Relaxed crystal structures

LiMgBO3 (P-6), relaxed in r2SCAN+U:
{"group": "P-6", "cell": {"a": 8.044, "c": 3.028}, "sites": [["Li", "3j", 0.3644, 0.0536, 0], ["Mg", "3k", 0.0401, 0.6936, 0.5], ["B", "1a", 0, 0, 0], ["B", "1c", "1/3", "2/3", 0], ["B", "1f", "2/3", "1/3", 0.5], ["O", "3j", 0.0794, 0.8829, 0], ["O", "3j", 0.1361, 0.5849, 0], ["O", "3k", 0.4685, 0.2262, 0.5]]}

BiNiVO5 (P-1), relaxed in r2SCAN+U:
{"group": "P-1", "cell": {"a": 5.237, "b": 6.772, "c": 6.938, "alpha": 111.49, "beta": 106.16, "gamma": 95.87}, "sites": [["Bi", "2i", 0.1046, 0.2662, 0.0418], ["Ni", "2i", 0.3323, 0.8682, 0.7468], ["V", "2i", 0.3346, 0.3107, 0.608], ["O", "2i", 0.0777, 0.2762, 0.372], ["O", "2i", 0.2336, 0.1501, 0.7314], ["O", "2i", 0.2683, -0.0043, 0.0506], ["O", "2i", 0.3866, 0.7488, 0.4489], ["O", "2i", 0.422, 0.5857, 0.7907]]}
